Relaxed surfaces of GeFe3Co4 (R-3m)

Miller indices refer to the conventional cell with roughly a = 4.0 Å, c = 19.7 Å. A slab's termination, or an adsorbate's site, needn't be the most stable one. Unless it was free, the lattice is the bulk crystal's, which may come from another functional.

A (0001) slab (16 Co, 12 Fe and 4 Ge atoms, net moment 63.7 μB), relaxed in r2SCAN:
32
Lattice="4.0266 0 0 0 6.9742 0 0 0 27.3238" pbc="T T F"
Ge 0 0.038 7.2
Co 2.013 1.163 8.012
Co 0 4.671 8.033
Fe 0 2.3 8.731
Fe 2.013 5.836 8.7
Co 2.013 3.493 9.49
Co 0 6.97 9.649
Fe 0 4.637 10.349
Fe 2.013 1.175 10.362
Co 0 2.328 11.163
Co 2.013 5.812 11.165
Fe 2.013 3.493 11.988
Fe 0 6.969 12.038
Co 2.013 1.166 12.807
Co 0 4.646 12.823
Ge 0 2.326 13.663
Ge 2.013 5.811 13.661
Co 2.013 3.49 14.5
Co 0 6.97 14.517
Fe 2.013 1.167 15.285
Fe 0 4.643 15.336
Co 0 2.324 16.159
Co 2.013 5.808 16.161
Fe 2.013 3.499 16.975
Fe 0 6.962 16.962
Co 2.013 1.167 17.675
Co 0 4.643 17.833
Fe 0 2.301 18.623
Fe 2.013 5.837 18.593
Co 2.013 3.466 19.291
Co 0 6.973 19.312
Ge 2.013 1.125 20.124

A (0001) slab (8 Co, 6 Fe and 2 Ge atoms, net moment 30.9 μB), relaxed in r2SCAN with the first 6 atoms held:
16
Lattice="4.0266 0 0 -2.0133 3.4871 0 0 0 26.4741" pbc="T T F"
Co 0 2.325 11.159
Fe 0 0 12.013
Co 2.013 1.162 12.812
Ge 0 2.325 13.662
Co 0 0 14.512
Fe 2.013 1.162 15.311
Ge 0 0 7.205
Co 2.013 1.162 8.022
Fe 0 2.325 8.609
Co 0 0 9.625
Fe 2.013 1.162 10.363
Co 0 2.325 16.139
Fe 0 0 16.976
Co 2.013 1.162 17.772
Fe 0 2.325 18.519
Co 0 0 19.251

A (01-18) slab (24 Co, 18 Fe and 6 Ge atoms, net moment 93 μB), relaxed in r2SCAN:
48
Lattice="4.0266 0 0 0 11.3984 0 0 0 24.2737" pbc="T T F"
Ge 0 5.697 6.982
Fe 0 0.001 7.096
Fe 0 2.878 7.143
Fe 0 8.541 7.136
Co 2.013 1.419 7.178
Co 2.013 4.319 7.198
Co 2.013 7.119 7.204
Co 2.013 9.971 7.194
Fe 2.013 0.007 9.091
Co 0 1.423 9.101
Ge 2.013 2.876 9.123
Fe 2.013 5.714 9.138
Fe 2.013 8.55 9.095
Co 0 9.962 9.093
Co 0 4.314 9.156
Co 0 7.143 9.155
Ge 0 0.011 11.127
Co 2.013 1.456 11.144
Fe 0 2.865 11.128
Fe 0 5.725 11.133
Co 2.013 7.133 11.127
Fe 0 8.57 11.126
Co 2.013 9.974 11.113
Co 2.013 4.309 11.169
Fe 2.013 0.022 13.148
Co 0 1.458 13.147
Fe 2.013 2.867 13.141
Co 0 4.283 13.105
Fe 2.013 5.727 13.146
Co 0 7.136 13.13
Ge 2.013 8.581 13.147
Co 0 10.016 13.161
Co 2.013 1.449 15.119
Fe 0 2.878 15.136
Co 2.013 4.277 15.117
Fe 0 0.042 15.179
Ge 0 5.715 15.15
Co 2.013 7.168 15.173
Fe 0 8.585 15.183
Co 2.013 10.028 15.181
Fe 2.013 0.051 17.138
Co 0 1.473 17.07
Co 0 4.273 17.075
Fe 2.013 5.714 17.13
Co 0 7.173 17.095
Co 0 10.019 17.08
Fe 2.013 8.591 17.178
Ge 2.013 2.894 17.292

A (11-20) slab (24 Co, 18 Fe and 6 Ge atoms, net moment 93.6 μB), relaxed in r2SCAN:
48
Lattice="6.9742 0 0 2.3247 6.5919 0 0 0 24.2064" pbc="T T F"
Ge 0 0 6.977
Fe 2.349 1.656 7.105
Fe 4.649 3.296 7.077
Fe 6.95 4.935 7.105
Co 4.652 0.88 7.154
Co 6.963 2.495 7.167
Co 2.336 4.097 7.167
Co 4.647 5.712 7.154
Ge 3.487 0 9.092
Co 1.157 0.846 9.103
Fe 5.819 1.646 9.085
Co 3.488 2.499 9.098
Fe 1.162 3.296 9.068
Co 5.811 4.093 9.098
Fe 3.48 4.946 9.085
Co 8.142 5.746 9.103
Ge 0 0 11.102
Co 4.646 0.851 11.105
Fe 2.321 1.651 11.096
Co 6.976 2.505 11.106
Fe 4.649 3.296 11.098
Co 2.323 4.087 11.106
Fe 6.978 4.941 11.096
Co 4.653 5.741 11.105
Ge 3.487 0 13.104
Co 1.159 0.851 13.101
Fe 5.808 1.651 13.11
Co 3.489 2.505 13.101
Fe 1.162 3.296 13.108
Co 5.81 4.087 13.101
Fe 3.491 4.941 13.11
Co 8.14 5.741 13.101
Ge 0 0 15.115
Co 4.644 0.846 15.103
Fe 2.332 1.646 15.122
Co 6.975 2.499 15.109
Fe 4.649 3.296 15.138
Co 2.324 4.093 15.109
Fe 6.967 4.946 15.122
Co 4.655 5.746 15.103
Co 3.476 2.495 17.039
Co 5.823 4.097 17.039
Co 1.165 0.88 17.052
Fe 5.836 1.656 17.101
Fe 1.162 3.296 17.129
Fe 3.463 4.935 17.101
Co 8.134 5.712 17.052
Ge 3.487 0 17.229

A (01-15) slab (32 Co, 24 Fe and 8 Ge atoms, net moment 124.5 μB), relaxed in r2SCAN:
64
Lattice="4.0266 0 0 0 17.5762 0 0 0 24.6026" pbc="T T F"
Fe 0 7.283 7.202
Co 0 14.765 7.511
Co 2.013 5.979 7.577
Fe 0 4.608 7.804
Fe 2.013 13.345 7.836
Co 2.013 3.27 8.19
Co 0 12.012 8.167
Ge 0 1.837 8.288
Ge 2.013 10.574 8.255
Co 0 9.276 8.736
Co 2.013 0.521 8.783
Fe 2.013 7.933 8.921
Fe 0 16.715 9.05
Co 2.013 15.273 9.281
Co 0 6.46 9.378
Fe 2.013 5.088 9.718
Fe 0 13.903 9.659
Co 2.013 12.524 10.048
Co 0 3.725 10.077
Fe 2.013 2.327 10.375
Fe 0 11.119 10.36
Co 0 0.969 10.713
Co 2.013 9.762 10.677
Ge 0 8.348 10.982
Ge 2.013 17.136 10.983
Co 2.013 6.948 11.304
Co 0 15.742 11.301
Fe 2.013 14.377 11.616
Fe 0 5.583 11.672
Co 0 12.975 11.937
Co 2.013 4.174 11.978
Fe 0 2.805 12.31
Fe 2.013 11.592 12.292
Co 0 10.224 12.625
Co 2.013 1.423 12.666
Fe 2.013 8.814 12.931
Fe 0 0.02 12.987
Co 0 7.449 13.299
Co 2.013 16.232 13.301
Ge 2.013 6.049 13.621
Ge 0 14.837 13.619
Co 0 4.635 13.926
Co 2.013 13.429 13.89
Fe 2.013 3.278 14.242
Fe 0 12.071 14.228
Co 2.013 10.672 14.525
Co 0 1.873 14.555
Fe 2.013 0.495 14.944
Fe 0 9.309 14.885
Co 2.013 7.937 15.225
Co 0 16.701 15.322
Fe 2.013 15.259 15.553
Fe 0 6.464 15.682
Co 0 13.876 15.82
Co 2.013 5.121 15.867
Ge 0 3.824 16.347
Ge 2.013 12.56 16.315
Co 2.013 2.385 16.436
Co 0 11.127 16.413
Fe 0 1.052 16.766
Fe 2.013 9.79 16.799
Co 0 8.418 17.026
Co 2.013 17.209 17.091
Fe 2.013 7.114 17.401
